Relaxed structures: Fm-3m NbC(100) on P63/mmc Tb(0001)

8 cells of NbC(100) on 7 of Tb(0001), with [01-1] along [1-100]; the film is strained by +0.5% and −0.5% in the plane and +0.2% along its normal. The learned potential PET-MAD placed the film on the substrate, for up to three pairs of terminations. DFT then relaxed up to 6 Å on each side of the interface, with the rest of the substrate held and the rest of the film rigid, and the same atoms of each slab alone.

The interface (48 C, 48 Nb and 35 Tb atoms), relaxed in r2SCAN+rVV10:
131
Lattice="0 6.298 0 -12.7264 -3.149 0 0 0 38.4" pbc="T T F"
Tb -10.909 -2.112 6.646
Tb -9.09 1.037 6.646
Tb -5.454 1.037 6.646
Tb -1.818 1.037 6.646
Tb -7.272 4.186 6.646
Tb -3.636 4.186 6.646
Tb 0 4.186 6.646
Tb -9.09 -1.053 9.381
Tb -5.454 -1.053 9.381
Tb -10.908 2.096 9.381
Tb -7.272 2.096 9.381
Tb -3.636 2.096 9.381
Tb 0 2.096 9.381
Tb -1.818 5.245 9.381
Tb -10.908 -2.099 12.239
Tb -9.09 1.05 12.239
Tb -5.454 1.05 12.239
Tb -1.818 1.05 12.239
Tb -7.272 4.199 12.239
Tb -3.636 4.199 12.239
Tb 0 4.199 12.239
Tb -12.681 -1.008 15.032
Tb -9.038 -0.994 15.011
Tb -5.429 -1.017 15.011
Tb -10.949 2.146 15.004
Tb -3.652 2.122 15.039
Tb -7.327 2.151 15.02
Tb -1.824 5.27 15.005
Tb -10.623 -2.171 17.945
Tb -9.387 0.976 17.95
Tb -5.694 0.989 17.944
Tb -1.726 0.999 17.933
Tb -7.054 4.137 17.961
Tb -3.594 4.157 17.98
Tb -0.162 4.152 17.972
C -3.533 0.987 20.165
C -0.371 0.989 20.239
C -6.7 0.987 20.308
C -9.917 -2.164 20.352
C -9.89 0.985 20.379
C -6.72 4.133 20.402
C -3.536 4.138 20.421
C -0.359 4.137 20.415
Nb -11.505 -0.589 20.587
Nb -8.302 -0.588 20.581
Nb -5.115 -0.587 20.602
Nb -11.509 2.561 20.588
Nb -8.304 2.56 20.581
Nb -5.11 2.562 20.601
Nb -1.951 2.566 20.611
Nb -1.956 5.711 20.609
Nb -9.897 -2.161 22.695
C -11.491 -0.583 22.685
C -8.308 -0.586 22.68
C -5.126 -0.589 22.692
Nb -9.907 0.989 22.701
Nb -6.719 0.992 22.7
Nb -3.535 0.992 22.726
Nb -0.358 0.991 22.711
C -11.493 2.562 22.684
C -8.31 2.564 22.679
C -5.128 2.567 22.694
C -1.946 2.568 22.7
Nb -6.713 4.136 22.713
Nb -3.535 4.135 22.732
Nb -0.36 4.136 22.724
C -1.947 5.709 22.696
C -9.901 -2.16 24.939
Nb -11.492 -0.585 24.914
Nb -8.311 -0.586 24.915
Nb -5.131 -0.585 24.913
C -9.9 0.99 24.943
C -6.721 0.989 24.938
C -3.537 0.989 24.937
C -0.356 0.989 24.937
Nb -11.487 2.567 24.913
Nb -8.31 2.565 24.911
Nb -5.131 2.564 24.912
Nb -1.946 2.562 24.911
C -6.721 4.14 24.947
Nb -1.945 5.713 24.913
C -3.54 4.139 24.955
C -0.352 4.138 24.952
Nb -9.901 -2.159 27.158
C -11.492 -0.585 27.158
C -8.31 -0.585 27.158
C -5.128 -0.585 27.158
Nb -9.901 0.99 27.158
Nb -6.719 0.99 27.158
Nb -3.538 0.99 27.158
Nb -0.356 0.99 27.158
C -11.492 2.564 27.158
C -8.31 2.564 27.158
C -5.128 2.564 27.158
C -1.947 2.564 27.158
Nb -6.719 4.139 27.158
Nb -3.538 4.139 27.158
Nb -0.356 4.139 27.158
C -1.947 5.713 27.158
C -9.899 -2.16 29.41
Nb -11.49 -0.585 29.355
Nb -8.308 -0.585 29.355
Nb -5.126 -0.585 29.355
C -9.899 0.989 29.41
C -6.717 0.989 29.41
C -3.536 0.989 29.41
C -0.354 0.989 29.41
Nb -11.49 2.564 29.355
Nb -8.308 2.564 29.355
Nb -5.126 2.564 29.355
Nb -1.945 2.564 29.355
C -6.717 4.138 29.41
C -3.536 4.138 29.41
C -0.354 4.138 29.41
Nb -1.945 5.713 29.355
Nb -9.897 -2.157 31.474
Nb -9.897 0.992 31.474
Nb -6.715 0.992 31.474
Nb -3.534 0.992 31.474
Nb -0.352 0.992 31.474
Nb -6.715 4.141 31.474
Nb -3.534 4.141 31.474
Nb -0.352 4.141 31.474
C -11.488 -0.584 31.691
C -8.306 -0.584 31.691
C -5.125 -0.584 31.691
C -11.488 2.565 31.691
C -8.306 2.565 31.691
C -5.125 2.564 31.691
C -1.943 2.564 31.691
C -1.943 5.713 31.691

The strained slab of Fm-3m NbC(100) alone (48 C and 48 Nb atoms), relaxed in r2SCAN+rVV10:
96
Lattice="0 6.298 0 -12.7264 -3.149 0 0 0 25.6" pbc="T T F"
C -9.905 -2.139 7.182
C -9.905 1.01 7.182
C -6.723 1.01 7.182
C -3.542 1.01 7.182
C -0.36 1.01 7.182
C -6.723 4.159 7.182
C -3.542 4.159 7.182
C -0.36 4.159 7.182
Nb -11.495 -0.564 7.36
Nb -8.314 -0.564 7.36
Nb -5.132 -0.564 7.36
Nb -11.496 2.585 7.36
Nb -8.314 2.585 7.36
Nb -5.132 2.585 7.36
Nb -1.951 2.585 7.36
Nb -1.951 5.734 7.36
C -11.495 -0.564 9.43
C -8.314 -0.564 9.43
C -5.132 -0.564 9.43
C -11.495 2.585 9.43
C -8.314 2.585 9.43
C -5.132 2.585 9.43
C -1.951 2.585 9.43
C -1.95 5.734 9.43
Nb -9.905 -2.138 9.495
Nb -9.904 1.01 9.495
Nb -6.724 1.011 9.496
Nb -3.541 1.01 9.495
Nb -0.36 1.011 9.495
Nb -6.723 4.159 9.495
Nb -3.542 4.159 9.495
Nb -0.36 4.159 9.495
C -9.905 -2.138 11.716
Nb -11.494 -0.565 11.668
Nb -8.316 -0.561 11.668
Nb -5.13 -0.567 11.668
C -9.905 1.01 11.716
C -6.723 1.011 11.716
C -3.541 1.01 11.716
C -0.36 1.01 11.716
Nb -11.496 2.586 11.669
Nb -8.311 2.583 11.668
Nb -5.134 2.588 11.668
Nb -1.949 2.583 11.668
C -6.723 4.159 11.716
C -3.541 4.16 11.716
C -0.36 4.159 11.716
Nb -1.951 5.736 11.669
Nb -9.905 -2.139 13.93
C -11.495 -0.564 13.93
C -8.314 -0.564 13.93
C -5.132 -0.564 13.93
Nb -9.905 1.01 13.93
Nb -6.723 1.01 13.93
Nb -3.541 1.01 13.93
Nb -0.36 1.01 13.93
C -11.495 2.585 13.93
C -8.314 2.585 13.93
C -5.132 2.585 13.93
C -1.95 2.585 13.93
Nb -6.723 4.159 13.93
Nb -3.541 4.159 13.93
Nb -0.36 4.159 13.93
C -1.95 5.734 13.93
Nb -11.493 -0.564 16.126
Nb -8.312 -0.564 16.126
Nb -5.13 -0.564 16.126
Nb -11.493 2.585 16.126
Nb -8.312 2.585 16.126
Nb -5.13 2.585 16.126
Nb -1.948 2.585 16.126
Nb -1.948 5.734 16.126
C -9.903 -2.139 16.181
C -9.903 1.01 16.181
C -6.721 1.01 16.181
C -3.539 1.01 16.181
C -0.358 1.01 16.181
C -6.721 4.159 16.181
C -3.539 4.159 16.181
C -0.358 4.159 16.181
Nb -9.901 -2.136 18.245
Nb -9.901 1.013 18.245
Nb -6.719 1.013 18.245
Nb -3.538 1.013 18.245
Nb -0.356 1.013 18.245
Nb -6.719 4.162 18.245
Nb -3.538 4.162 18.245
Nb -0.356 4.162 18.245
C -11.492 -0.564 18.462
C -8.31 -0.564 18.462
C -5.128 -0.564 18.462
C -11.492 2.585 18.462
C -8.31 2.585 18.462
C -5.128 2.585 18.462
C -1.947 2.585 18.462
C -1.947 5.734 18.462
